Relaxed surfaces of La3BiO2 (I4/mmm)

Miller indices refer to the conventional cell with roughly a = 4.9 Å, c = 12.3 Å. A slab's termination, or an adsorbate's site, needn't be the most stable one. Unless it was free, the lattice is the bulk crystal's, which may come from another functional.

A (001) slab with BiLa beyond the crystal's formula (Bi3La7O4), relaxed in r2SCAN+rVV10:
14
Lattice="4.8196 0 0 0 4.8196 0 0 0 27.8552" pbc="T T F"
La 0 0 7.844
Bi 2.41 2.41 8.043
O 0 0 10.12
La 2.41 0 10.861
La 0 2.41 10.861
O 2.41 2.41 11.531
Bi 0 0 13.928
La 2.41 2.41 13.928
O 2.41 2.41 16.324
La 2.41 0 16.995
La 0 2.41 16.995
O 0 0 17.735
Bi 2.41 2.41 19.812
La 0 0 20.011
